Relaxed structures: P6/mmm TaB2(0001) on P63mc AlN(0001)A

4 cells of TaB2(0001) on 4 of AlN(0001)A, with [2-1-10] along [11-20]; the film is strained by +0.6% and +0.6% in the plane and −0.3% along its normal. The learned potential PET-MAD placed the film on the substrate, for up to three pairs of terminations. DFT then relaxed up to 6 Å on each side of the interface, with the rest of the substrate held and the rest of the film rigid, and the same atoms of each slab alone.

The interface (36 Al, 32 B, 36 N and 16 Ta atoms), relaxed in r2SCAN+rVV10:
120
Lattice="6.2031 0 0 -3.1016 5.3721 0 0 0 48" pbc="T T F"
N 1.55 0.866 6.804
N -0.026 3.592 6.804
N 3.122 3.594 6.801
Al 0.213 1.912 7.337
Al 2.885 1.915 7.336
Al 1.548 4.227 7.336
Al -1.552 4.475 7.251
N -0.023 1.776 9.192
N 3.123 1.777 9.19
N -1.551 4.476 9.22
N 1.55 4.501 9.191
Al 1.55 0.866 9.766
Al 4.651 0.894 9.791
Al -0.026 3.595 9.766
Al 3.126 3.595 9.766
N 1.551 0.895 11.663
N 4.652 0.895 11.663
N 0 3.581 11.663
N 3.102 3.581 11.663
Al 0 1.791 12.251
Al 3.102 1.791 12.251
Al -1.551 4.477 12.251
Al 1.551 4.477 12.251
N 0 1.791 14.148
N 3.102 1.791 14.148
N -1.551 4.477 14.148
N 1.551 4.477 14.148
Al 1.551 0.895 14.737
Al 4.652 0.895 14.737
Al 0 3.581 14.737
Al 3.102 3.581 14.737
N 1.551 0.895 16.634
N 4.652 0.895 16.634
N 0 3.581 16.634
N 3.102 3.581 16.634
Al 0 1.791 17.223
Al 3.102 1.791 17.223
Al -1.551 4.477 17.223
Al 1.551 4.477 17.223
N 0 1.791 19.12
N 3.102 1.791 19.12
N -1.551 4.477 19.12
N 1.551 4.477 19.12
Al 1.551 0.895 19.709
Al 4.652 0.895 19.709
Al 0 3.581 19.709
Al 3.102 3.581 19.709
N 1.551 0.895 21.606
N 4.652 0.895 21.606
N 0 3.581 21.606
N 3.102 3.581 21.606
Al 0 1.791 22.195
Al 3.102 1.791 22.195
Al -1.551 4.477 22.195
Al 1.551 4.477 22.195
N 0 1.79 24.116
N 3.101 1.801 24.091
N -1.56 4.471 24.091
N 1.559 4.472 24.091
Al 1.569 0.884 24.667
Al 4.633 0.885 24.666
Al -0.001 3.602 24.666
Al 3.101 3.582 24.714
N 1.577 0.879 26.555
N 4.625 0.881 26.553
N -0.002 3.611 26.554
N 3.099 3.582 26.667
Al 0 1.79 26.978
Al 3.101 1.767 27.255
Al -1.531 4.488 27.255
Al 1.526 4.49 27.25
N -0.002 1.79 28.774
Ta 1.526 0.908 29.868
Ta 4.678 0.906 29.869
Ta 0.002 3.551 29.869
Ta 3.094 3.584 29.867
B -0.003 0.004 31.406
B 3.096 0.002 31.438
B 3.1 1.789 31.387
B 1.545 2.684 31.406
B 4.649 2.686 31.405
B -1.551 4.476 31.387
B 1.548 4.477 31.39
B -0.003 1.791 31.475
Ta 1.549 0.895 33.054
Ta 4.641 0.887 33.053
Ta 0 3.593 33.053
Ta 3.097 3.582 33.052
B 3.098 0.001 34.706
B 6.199 0.001 34.706
B -0.004 1.791 34.706
B 3.098 1.791 34.706
B 1.547 2.686 34.706
B 4.649 2.686 34.706
B -1.554 4.477 34.706
B 1.547 4.477 34.706
Ta 1.547 0.896 36.356
Ta 4.649 0.896 36.356
Ta -0.004 3.582 36.356
Ta 3.098 3.582 36.356
B 3.098 0 37.989
B 6.199 0 37.989
B -0.004 1.791 37.989
B 3.097 1.791 37.989
B 1.547 2.686 37.989
B 4.649 2.686 37.989
B -1.555 4.477 37.989
B 1.546 4.477 37.989
Ta 1.547 0.893 39.616
Ta 4.649 0.893 39.616
Ta -0.003 3.579 39.616
Ta 3.098 3.579 39.616
B -0.003 1.788 41.235
B 3.099 1.788 41.235
B 1.549 2.685 41.235
B 4.651 2.685 41.235
B -1.553 4.475 41.235
B 1.548 4.475 41.235
B -0.001 5.371 41.235
B 3.1 5.371 41.235

The strained slab of P6/mmm TaB2(0001) alone (32 B and 16 Ta atoms), relaxed in r2SCAN+rVV10:
48
Lattice="6.2031 0 0 -3.1016 5.3721 0 0 0 25.6" pbc="T T F"
Ta 1.544 0.897 7.168
Ta 4.646 0.897 7.168
Ta -0.006 3.583 7.168
Ta 3.095 3.583 7.168
B 3.095 0.002 8.657
B 6.196 0.002 8.657
B -0.006 1.792 8.657
B 3.096 1.792 8.657
B 1.544 2.688 8.657
B 4.646 2.688 8.657
B -1.557 4.478 8.657
B 1.545 4.478 8.657
Ta 1.544 0.897 10.319
Ta 4.646 0.897 10.319
Ta -0.006 3.583 10.319
Ta 3.095 3.583 10.319
B 3.095 0.001 11.966
B 6.197 0.001 11.966
B -0.006 1.792 11.966
B 3.095 1.792 11.966
B 1.545 2.687 11.966
B 4.646 2.687 11.966
B -1.557 4.478 11.966
B 1.545 4.478 11.966
Ta 1.545 0.897 13.617
Ta 4.646 0.897 13.617
Ta -0.006 3.583 13.617
Ta 3.095 3.583 13.617
B 3.095 0.001 15.25
B 6.197 0.001 15.25
B -0.007 1.792 15.25
B 3.095 1.792 15.25
B 1.544 2.687 15.25
B 4.646 2.687 15.25
B -1.558 4.478 15.25
B 1.544 4.478 15.25
Ta 1.545 0.894 16.877
Ta 4.646 0.894 16.877
Ta -0.006 3.58 16.877
Ta 3.095 3.58 16.877
B 3.097 0 18.496
B 6.199 0 18.496
B -0.005 1.789 18.496
B 3.096 1.789 18.496
B 1.547 2.685 18.496
B 4.648 2.685 18.496
B -1.556 4.475 18.496
B 1.546 4.475 18.496

The interface (36 Al, 32 B, 36 N and 16 Ta atoms), relaxed in r2SCAN+rVV10:
120
Lattice="6.2031 0 0 -3.1016 5.3721 0 0 0 48" pbc="T T F"
Al 4.652 2.683 6.783
N 4.652 1.018 7.624
N -0.111 3.517 7.628
N 3.21 3.516 7.627
N 1.548 0.893 7.869
Al 1.549 4.474 8.026
Al 0.085 1.739 8.385
Al 3.015 1.738 8.385
Al -1.552 4.575 8.385
N 1.549 4.475 10.042
N -0.009 1.795 10.248
N 3.11 1.794 10.249
N -1.552 4.465 10.248
Al 1.55 0.893 10.802
Al 4.651 0.88 10.785
Al 0.01 3.589 10.784
Al 3.088 3.586 10.782
N 1.551 0.895 12.678
N 4.652 0.895 12.678
N 0 3.581 12.678
N 3.102 3.581 12.678
Al 0 1.791 13.267
Al 3.102 1.791 13.267
Al -1.551 4.477 13.267
Al 1.551 4.477 13.267
N 0 1.791 15.164
N 3.102 1.791 15.164
N -1.551 4.477 15.164
N 1.551 4.477 15.164
Al 1.551 0.895 15.753
Al 4.652 0.895 15.753
Al 0 3.581 15.753
Al 3.102 3.581 15.753
N 1.551 0.895 17.65
N 4.652 0.895 17.65
N 0 3.581 17.65
N 3.102 3.581 17.65
Al 0 1.791 18.239
Al 3.102 1.791 18.239
Al -1.551 4.477 18.239
Al 1.551 4.477 18.239
N 0 1.791 20.136
N 3.102 1.791 20.136
N -1.551 4.477 20.136
N 1.551 4.477 20.136
Al 1.551 0.895 20.725
Al 4.652 0.895 20.725
Al 0 3.581 20.725
Al 3.102 3.581 20.725
N 1.551 0.895 22.622
N 4.652 0.895 22.622
N 0 3.581 22.622
N 3.102 3.581 22.622
Al -0.009 1.796 23.215
Al 3.111 1.796 23.215
Al -1.551 4.466 23.215
Al 1.551 4.477 23.203
N -0.012 1.798 25.119
N 3.114 1.797 25.117
N -1.551 4.463 25.117
N 1.55 4.477 25.075
Al 1.551 0.895 25.587
Al 4.652 0.85 25.741
Al 0.039 3.605 25.741
Al 3.062 3.604 25.74
N 1.551 0.895 27.479
N 4.652 0.899 27.608
N -0.004 3.58 27.608
N 3.104 3.58 27.604
Al -0.003 1.793 27.874
Al 3.104 1.795 27.878
Al -1.553 4.473 27.878
Ta 4.654 0.875 29.9
Ta 0.019 3.59 29.899
Ta 3.086 3.59 29.904
Ta 1.55 0.896 29.977
B -0.009 1.796 31.486
B 3.108 1.797 31.486
B -1.548 2.685 31.458
B 1.553 2.692 31.48
B -1.553 4.468 31.486
B 1.551 4.477 31.47
B 0.008 5.368 31.481
B 3.098 5.368 31.48
Ta 1.55 0.896 33.158
Ta 4.651 0.888 33.154
Ta 0.006 3.586 33.154
Ta 3.097 3.584 33.157
B 0 0 34.787
B 3.102 0 34.787
B 0 1.791 34.787
B 3.102 1.791 34.787
B -1.551 2.686 34.787
B 1.551 2.686 34.787
B -1.551 4.477 34.787
B 1.551 4.477 34.787
Ta 1.551 0.896 36.437
Ta 4.652 0.896 36.437
Ta 0 3.582 36.437
Ta 3.102 3.582 36.437
B 0 0 38.07
B 3.101 0 38.07
B -0.001 1.791 38.07
B 3.101 1.791 38.07
B -1.551 2.686 38.07
B 1.55 2.686 38.07
B -1.552 4.477 38.07
B 1.55 4.477 38.07
Ta 1.551 0.893 39.697
Ta 4.652 0.893 39.697
Ta 0 3.579 39.697
Ta 3.102 3.579 39.697
B 0.001 1.788 41.316
B 3.102 1.788 41.316
B -1.549 2.685 41.316
B 1.553 2.685 41.316
B -1.55 4.474 41.316
B 1.552 4.474 41.316
B -3.099 5.371 41.316
B 0.002 5.371 41.316
